Relaxed structures: Pm-3m HfIr3(100) on Amm2 BaTiO3(100)

1 cell of HfIr3(100) on 1 of BaTiO3(100), with [001] along [011]; the film is strained by +2.4% and +2.1% in the plane and −1.7% along its normal. The learned potential PET-MAD placed the film on the substrate, for up to three pairs of terminations. DFT then relaxed up to 6 Å on each side of the interface, with the rest of the substrate held and the rest of the film rigid, and the same atoms of each slab alone.

The interface (5 Ba, 3 Hf, 9 Ir, 15 O and 5 Ti atoms), relaxed in r2SCAN+rVV10:
37
Lattice="4.0134 0 0 0.0106 4.0134 0 0 0 43.2" pbc="T T F"
O 2.067 2.065 6.87
Ba 0.015 4.011 6.917
O 2.048 0.068 8.776
O 0.071 2.046 8.776
Ti 1.984 1.973 8.762
Ba 0.006 0.003 10.813
O 2.067 2.062 10.805
O 2.055 0.081 12.775
Ti 1.97 1.965 12.775
O 0.087 2.055 12.775
Ba 0.005 0.005 14.761
O 2.067 2.062 14.761
O 2.055 0.081 16.746
Ti 1.97 1.965 16.746
O 0.087 2.055 16.746
Ba 0.005 0.005 18.732
O 2.067 2.062 18.732
O 2.058 0.084 20.729
Ti 1.976 1.97 20.711
O 0.09 2.057 20.72
Ba 0.025 0.023 22.711
O 2.06 2.054 22.698
O 0.044 2.041 24.666
Ti 2.051 2.041 24.662
O 2.044 0.036 24.759
Ir 0.041 2.042 26.73
Hf 2.043 0.035 26.871
Ir 0.036 0.035 28.678
Ir 2.049 2.042 28.687
Hf 2.044 0.035 30.61
Ir 0.042 2.042 30.655
Ir 0.037 0.035 32.524
Ir 2.049 2.043 32.525
Hf 2.046 0.04 34.443
Ir 0.041 2.042 34.492
Ir 0.041 0.031 36.274
Ir 2.049 2.045 36.273

The strained slab of Pm-3m HfIr3(100) alone (3 Hf and 9 Ir atoms), relaxed in r2SCAN+rVV10:
12
Lattice="4.0134 0 0 0.0106 4.0134 0 0 0 23.04" pbc="T T F"
Hf 2.052 0.045 6.833
Ir 0.052 2.05 6.845
Ir 0.046 0.044 8.652
Ir 2.058 2.05 8.652
Hf 2.053 0.044 10.626
Ir 0.052 2.05 10.626
Ir 0.046 0.043 12.521
Ir 2.059 2.052 12.522
Hf 2.055 0.048 14.44
Ir 0.051 2.051 14.49
Ir 0.051 0.04 16.271
Ir 2.058 2.054 16.271

The interface (5 Ba, 3 Hf, 9 Ir, 15 O and 5 Ti atoms), relaxed in r2SCAN+rVV10:
37
Lattice="4.0134 0 0 0.0106 4.0134 0 0 0 43.2" pbc="T T F"
O 2.067 2.065 6.92
Ba 0.015 4.011 6.967
O 2.048 0.068 8.826
O 0.071 2.046 8.826
Ti 1.984 1.973 8.812
Ba 0.006 0.003 10.863
O 2.067 2.062 10.854
O 2.055 0.081 12.825
Ti 1.97 1.965 12.825
O 0.087 2.055 12.825
Ba 0.005 0.005 14.81
O 2.067 2.062 14.81
O 2.055 0.081 16.796
Ti 1.97 1.965 16.796
O 0.087 2.055 16.796
Ba 0.005 0.005 18.782
O 2.067 2.062 18.782
O 2.056 0.085 20.765
Ti 1.971 1.967 20.765
O 0.09 2.056 20.765
Ba 0.021 0.022 22.737
O 2.057 2.052 22.749
O 2.038 0.035 24.671
O 0.039 2.04 24.671
Ti 2.046 2.042 24.738
Ir 2.038 0.035 26.721
Ir 0.037 2.041 26.721
Ir 0.032 0.034 28.501
Hf 2.044 2.042 28.629
Ir 2.039 0.035 30.53
Ir 0.037 2.042 30.53
Ir 0.033 0.035 32.444
Hf 2.041 2.043 32.398
Ir 2.045 0.032 34.391
Ir 0.041 2.041 34.39
Ir 0.038 0.029 36.254
Hf 2.045 2.041 36.254

The strained slab of Pm-3m HfIr3(100) alone (3 Hf and 9 Ir atoms), relaxed in r2SCAN+rVV10:
12
Lattice="4.0134 0 0 0.0106 4.0134 0 0 0 23.04" pbc="T T F"
Ir 2.034 0.048 6.761
Ir 0.034 2.041 6.761
Ir 0.028 0.041 8.555
Hf 2.04 2.05 8.608
Ir 2.035 0.041 10.541
Ir 0.033 2.048 10.541
Hf 2.037 2.049 12.416
Ir 0.029 0.041 12.462
Ir 2.04 0.038 14.409
Ir 0.036 2.047 14.408
Ir 0.034 0.036 16.272
Hf 2.041 2.047 16.272

The interface (5 Ba, 3 Hf, 9 Ir, 15 O and 5 Ti atoms), relaxed in r2SCAN+rVV10:
37
Lattice="4.0134 0 0 0.0106 4.0134 0 0 0 43.2" pbc="T T F"
O 2.101 0.146 6.683
O 0.157 2.097 6.682
Ti 1.956 1.95 6.803
Ba 0.008 0.006 8.6
O 2.075 2.068 8.682
O 2.066 0.1 10.669
Ti 1.951 1.947 10.684
O 0.108 2.064 10.668
Ba 0.005 0.005 12.649
O 2.067 2.062 12.649
O 2.055 0.081 14.635
Ti 1.97 1.965 14.635
O 0.087 2.055 14.635
Ba 0.005 0.005 16.621
O 2.067 2.062 16.621
O 2.055 0.081 18.607
Ti 1.97 1.965 18.607
O 0.087 2.055 18.607
Ba 0.012 0.012 20.581
O 2.057 2.051 20.616
Ti 2.008 2.002 22.546
O 2.044 0.061 22.577
O 0.066 2.044 22.577
Ba 0.025 0.025 24.416
O 2.047 2.042 24.736
Hf 2.046 2.04 26.814
Ir 0.034 0.034 27.29
Ir 2.041 0.033 28.951
Ir 0.038 2.041 28.951
Hf 2.046 2.041 30.885
Ir 0.034 0.034 30.954
Ir 2.041 0.035 32.807
Ir 0.039 2.04 32.806
Hf 2.048 2.045 34.725
Ir 0.033 0.034 34.775
Ir 2.04 0.037 36.556
Ir 0.044 2.036 36.556
